Relaxed surfaces of Bi2SF4 (R-3m)

Miller indices refer to the conventional cell with roughly a = 4.0 Å, c = 21.5 Å. A slab's termination, or an adsorbate's site, needn't be the most stable one. Unless it was free, the lattice is the bulk crystal's, which may come from another functional.

A (10-17) slab (10 Bi, 20 F and 5 S atoms), relaxed in r2SCAN+rVV10 with the first 9 atoms held:
35
Lattice="4.0808 0 0 -2.0404 10.9569 0 0 0 25.0426" pbc="T T F"
Bi 2.04 9.152 10.831
Bi 2.04 5.1 11.884
S 0 2.978 12.521
F 0 6.142 12.483
F 0 9.269 12.487
F 2.04 7.643 12.556
F 2.04 10.77 12.56
Bi 2.04 0.855 13.158
Bi 0 7.76 14.211
F 0 1.069 7.541
F 2.04 5.91 7.574
Bi 0 10.739 7.604
F 0 4.254 7.789
S 2.04 8.96 7.921
F 2.04 2.396 8.055
Bi 0 6.395 8.485
Bi 0 2.651 9.212
S 2.04 0.25 10.113
F 2.04 6.568 10.091
F 2.04 3.637 10.163
F 0 5.067 10.204
F 0 8.081 10.198
F 0 0.888 14.839
F 2.04 8.831 14.845
F 2.04 2.318 14.879
S 2.04 5.705 14.929
F 0 10.344 14.952
Bi 0 3.304 15.831
Bi 2.04 10.517 16.558
F 2.04 3.559 16.988
S 0 7.952 17.121
F 0 1.701 17.254
Bi 2.04 6.173 17.439
F 2.04 0.046 17.469
F 0 4.887 17.502

A (10-14) slab (8 Bi, 16 F and 4 S atoms), relaxed in r2SCAN+rVV10 with the first 10 atoms held:
28
Lattice="4.0808 0 0 0 8.6173 0 0 0 25.9231" pbc="T T F"
Bi 2.04 6.968 11.442
Bi 2.04 2.536 11.522
S 0 4.752 11.482
F 0 7.809 12.3
F 2.04 0.618 12.775
F 0 2.202 13.148
F 2.04 3.628 13.624
Bi 0 0.283 14.401
S 2.04 6.685 14.441
Bi 0 4.469 14.481
F 2.04 0.147 7.431
F 0 6.988 7.416
Bi 0 0.215 8.428
S 2.04 3.047 8.678
Bi 0 4.82 8.785
F 2.04 6.042 9.358
F 0 7.298 9.966
F 2.04 0.171 10.106
F 0 1.711 10.652
F 2.04 1.109 15.272
F 0 2.649 15.817
F 2.04 4.139 15.957
F 0 5.395 16.566
Bi 2.04 6.617 17.138
S 0 8.39 17.245
Bi 2.04 2.605 17.495
F 0 2.673 18.492
F 2.04 4.449 18.507

A (10-11) slab (8 Bi, 16 F and 4 S atoms), relaxed in r2SCAN+rVV10 with the first 12 atoms held:
28
Lattice="4.0808 0 0 -2.0404 7.3104 0 0 0 28.8934" pbc="T T F"
Bi 2.04 5.837 11.843
F 2.04 3.576 12.212
S 2.04 0.57 12.703
F 0 4.874 13.194
Bi 0 2.612 13.563
F 2.04 5.985 14.206
F 2.04 3.034 14.688
Bi 0 6.407 15.331
F 0 4.145 15.7
S 0 1.139 16.191
F 2.04 5.443 16.682
Bi 2.04 3.182 17.051
F 2.04 4.876 7.224
Bi 0 4.998 8.42
F 0 2.928 8.505
S 0 0.054 9.478
F 2.04 4.302 9.662
Bi 2.04 1.789 10.206
F 0 5.354 10.698
F 0 2.513 11.262
F 0 6.506 17.632
F 0 3.665 18.196
Bi 2.04 7.23 18.688
F 2.04 4.717 19.231
S 2.04 1.654 19.415
F 0 6.091 20.388
Bi 0 4.021 20.473
F 2.04 4.143 21.669

A (11-23) slab (24 Bi, 48 F and 12 S atoms), relaxed in r2SCAN+rVV10 with the first 30 atoms held:
84
Lattice="7.5898 0 0 2.1941 13.965 0 0 0 26.2404" pbc="T T F"
S 6.493 0.172 11.157
S 7.59 7.155 11.157
F 1.277 2.184 11.732
Bi 1.419 4.547 11.668
F 2.374 9.167 11.732
Bi 2.516 11.53 11.668
F 2.896 6.7 11.986
F 3.993 13.682 11.986
F 3.597 4.205 12.291
F 4.694 11.187 12.291
F 4.119 1.738 12.545
F 5.216 8.72 12.545
Bi 5.074 6.358 12.609
Bi 6.171 13.34 12.609
S 6.493 3.75 13.12
S 7.59 10.732 13.12
Bi 0.322 1.142 13.631
Bi 1.419 8.124 13.631
F 1.277 5.762 13.695
F 2.374 12.744 13.695
F 1.799 3.295 13.949
F 2.896 10.277 13.949
F 2.5 0.8 14.255
F 3.597 7.782 14.255
F 4.119 5.315 14.509
F 5.216 12.298 14.509
Bi 3.977 2.953 14.573
Bi 5.074 9.935 14.573
S 5.396 0.345 15.084
S 6.493 7.327 15.084
F 8.19 5.549 7.159
S 9.662 13.751 7.384
F 2.203 2.119 7.545
F 3.068 9.042 7.6
Bi 2.435 4.366 7.827
F 4.535 5.136 7.803
Bi 3.382 11.461 7.907
F 5.032 13.537 7.989
F 7.998 7.953 8.292
F 5.682 10.669 8.437
F 5.218 1.722 8.58
Bi 6.557 6.112 8.754
Bi 7.402 13.542 8.863
Bi 1.515 0.901 9.247
S 8.755 10.781 9.272
S 7.537 3.697 9.407
F 2.248 5.846 9.375
Bi 2.221 8.295 9.485
F 5.045 7.943 9.594
F 3.023 3.41 9.734
F 3.639 12.551 9.793
F 3.876 10.14 10.079
F 3.602 0.702 10.273
Bi 6.017 9.819 10.428
F 5.141 5.273 10.492
F 6.298 12.133 10.603
Bi 5.224 2.843 10.787
Bi 8.858 11.639 15.454
F 7.785 2.349 15.637
F 8.941 9.209 15.749
Bi 8.065 4.663 15.812
F 2.89 13.78 15.968
F 2.616 4.342 16.162
F 2.854 1.931 16.448
F 3.47 11.072 16.507
F 1.448 6.539 16.646
Bi 4.272 6.187 16.755
S 6.546 10.785 16.834
F 4.244 8.636 16.866
S 5.327 3.702 16.968
Bi 4.978 13.581 16.994
Bi 6.68 0.94 17.377
Bi 7.525 8.37 17.487
F 8.864 12.76 17.661
F 0.811 3.813 17.804
F 6.085 6.53 17.949
F 1.46 0.945 18.251
Bi 3.11 3.021 18.333
F 1.958 9.347 18.438
Bi 4.058 10.116 18.414
F 3.424 5.44 18.64
F 4.29 12.363 18.696
S 4.421 0.731 18.857
F 5.893 8.933 19.081

A (11-26) slab (12 Bi, 24 F and 6 S atoms), relaxed in r2SCAN+rVV10 with the first 18 atoms held:
42
Lattice="7.0682 0 0 2.3561 8.289 0 0 0 25.1884" pbc="T T F"
F 4.712 2.432 10.666
Bi 7.068 2.637 10.782
Bi 8.246 6.909 10.854
F 3.534 7.114 10.97
F 5.89 7.927 11.43
S 2.356 4.271 11.706
F 5.89 0.615 11.982
F 1.178 1.428 12.442
Bi 3.534 1.632 12.558
Bi 4.712 5.905 12.63
F 7.068 6.109 12.746
F 2.356 6.922 13.206
S 5.89 3.266 13.482
F 4.712 7.899 13.758
F 4.712 0.423 14.218
Bi 7.068 0.628 14.334
Bi 8.246 4.9 14.406
F 3.534 5.105 14.522
F 0.881 0.655 6.887
F 4.741 3.973 7.346
F 5.802 6.988 7.363
Bi 6.819 5.074 7.544
F 3.234 1.634 7.894
S 2.125 6.059 8.299
Bi 1.83 0.002 8.534
F 7.977 3.225 8.585
Bi 3.293 3.608 8.992
F 6.841 0.704 9.531
S 5.957 5.148 9.947
F 2.179 1.697 10.192
F 6.067 5.84 14.996
S 2.289 2.389 15.241
F 8.473 6.833 15.657
Bi 4.953 3.929 16.196
F 7.338 4.312 16.603
Bi 6.416 7.535 16.654
S 6.121 1.478 16.889
F 5.012 5.903 17.294
Bi 1.427 2.463 17.645
F 2.445 0.549 17.825
F 3.505 3.565 17.842
F 7.366 6.883 18.301

A (1 0 -1 10) slab (24 Bi, 48 F and 12 S atoms), relaxed in r2SCAN+rVV10 with the first 30 atoms held:
84
Lattice="8.1616 0 0 0 13.8141 0 0 0 25.5347" pbc="T T F"
S 0 6.028 10.922
S 4.081 6.028 10.922
F 0 2.915 11.492
F 4.081 2.915 11.492
F 2.04 1.423 11.673
F 6.121 1.423 11.673
Bi 0 11.026 11.782
Bi 4.081 11.026 11.782
Bi 2.04 4.043 11.907
Bi 6.121 4.043 11.907
F 0 13.646 12.015
F 4.081 13.646 12.015
F 2.04 12.154 12.196
F 6.121 12.154 12.196
S 2.04 9.041 12.767
S 6.121 9.041 12.767
F 2.04 5.929 13.338
F 6.121 5.929 13.338
F 0 4.437 13.519
F 4.081 4.437 13.519
Bi 2.04 0.226 13.628
Bi 6.121 0.226 13.628
Bi 0 7.056 13.753
Bi 4.081 7.056 13.753
F 2.04 2.846 13.861
F 6.121 2.846 13.861
F 0 1.353 14.042
F 4.081 1.353 14.042
S 0 12.055 14.613
S 4.081 12.055 14.613
S 0 0.082 7.305
F 4.081 12.712 7.348
F 0 10.847 7.645
F 2.356 9.627 7.734
F 5.805 9.627 7.734
Bi 1.882 12.022 8.099
Bi 6.28 12.022 8.099
F 2.004 6.24 8.249
F 6.157 6.24 8.249
F 0 7.935 8.314
F 4.081 7.571 8.353
Bi 4.081 5.28 8.521
Bi 0 4.943 8.595
S 2.002 3.21 9.127
S 6.16 3.21 9.127
Bi 1.996 8.4 9.412
Bi 6.166 8.4 9.412
F 2.137 0.015 9.52
F 6.024 0.015 9.52
F 0 12.357 9.797
Bi 0 1.045 9.901
F 4.081 12.25 9.915
F 1.908 10.727 10.054
F 6.254 10.727 10.054
Bi 4.081 1.016 10.238
F 4.081 9.381 10.185
F 0 9.194 10.409
F 0 8.888 15.126
Bi 4.081 3.253 15.297
F 4.081 8.701 15.35
F 1.908 7.355 15.481
F 6.254 7.355 15.481
Bi 0 3.224 15.633
F 4.081 5.832 15.619
F 0 5.726 15.738
F 2.137 4.253 16.014
F 6.024 4.253 16.014
Bi 1.996 9.683 16.123
Bi 6.166 9.683 16.123
S 2.002 1.059 16.408
S 6.16 1.059 16.408
Bi 0 13.14 16.939
Bi 4.081 12.803 17.013
F 0 10.148 17.22
F 4.081 10.511 17.182
F 2.004 11.843 17.286
F 6.157 11.843 17.286
Bi 1.882 6.061 17.436
Bi 6.28 6.061 17.436
F 2.356 8.456 17.801
F 5.805 8.456 17.801
F 0 7.236 17.889
S 0 4.186 18.23
F 4.081 5.37 18.187

A (0001) slab (4 Bi, 8 F and 2 S atoms), relaxed in r2SCAN+rVV10 with the first 6 atoms held:
14
Lattice="4.0808 0 0 -2.0404 3.5341 0 0 0 27.7672" pbc="T T F"
Bi 0 2.356 12.153
F 2.04 1.178 12.389
F 0 0 13.322
F 0 2.356 14.445
F 2.04 1.178 15.379
Bi 0 0 15.614
F 0 0 7.296
F 0 2.356 8.269
Bi 2.04 1.178 8.357
S 0 0 10.277
S 0 2.356 17.49
Bi 2.04 1.178 19.411
F 0 0 19.498
F 0 2.356 20.472

A (10-17) slab (16 Bi, 32 F and 8 S atoms), relaxed in r2SCAN+rVV10 with the first 20 atoms held:
56
Lattice="4.0808 0 0 -2.0404 10.9569 0 0 0 32.0239" pbc="T T F"
F 2.04 7.643 12.556
F 2.04 10.77 12.56
Bi 2.04 0.855 13.158
Bi 0 7.76 14.211
F 0 0.972 14.814
S 2.04 5.637 14.848
F 2.04 8.801 14.81
F 2.04 2.473 14.887
F 0 10.303 14.883
Bi 0 3.515 15.485
Bi 2.04 10.42 16.538
F 2.04 0.504 17.137
F 2.04 3.632 17.141
F 0 2.006 17.21
F 0 5.133 17.214
S 0 8.297 17.176
Bi 2.04 6.174 17.813
Bi 2.04 2.123 18.866
F 0 3.164 19.464
F 0 6.291 19.468
F 0 1.061 7.488
F 2.04 5.866 7.577
Bi 0 10.704 7.595
F 0 4.226 7.719
S 2.04 8.934 7.89
F 2.04 2.406 8.004
Bi 0 6.356 8.485
Bi 0 2.632 9.135
S 2.04 0.233 10.098
F 2.04 6.584 10.067
F 2.04 3.485 10.229
F 0 4.992 10.152
F 0 8.061 10.19
Bi 2.04 9.071 10.798
Bi 2.04 5.023 11.952
F 0 6.154 12.469
F 0 9.289 12.476
S 0 3.057 12.614
S 2.04 10.878 19.41
F 2.04 4.645 19.548
F 2.04 7.78 19.555
Bi 0 8.911 20.072
Bi 0 4.863 21.226
F 2.04 5.873 21.834
F 0 10.449 21.795
S 2.04 2.745 21.926
F 2.04 8.943 21.872
F 0 7.351 21.957
Bi 0 0.345 22.889
Bi 2.04 7.579 23.539
F 2.04 0.572 24.02
S 0 5.001 24.133
F 2.04 9.708 24.305
Bi 2.04 3.23 24.429
F 0 8.069 24.447
F 0 1.917 24.536
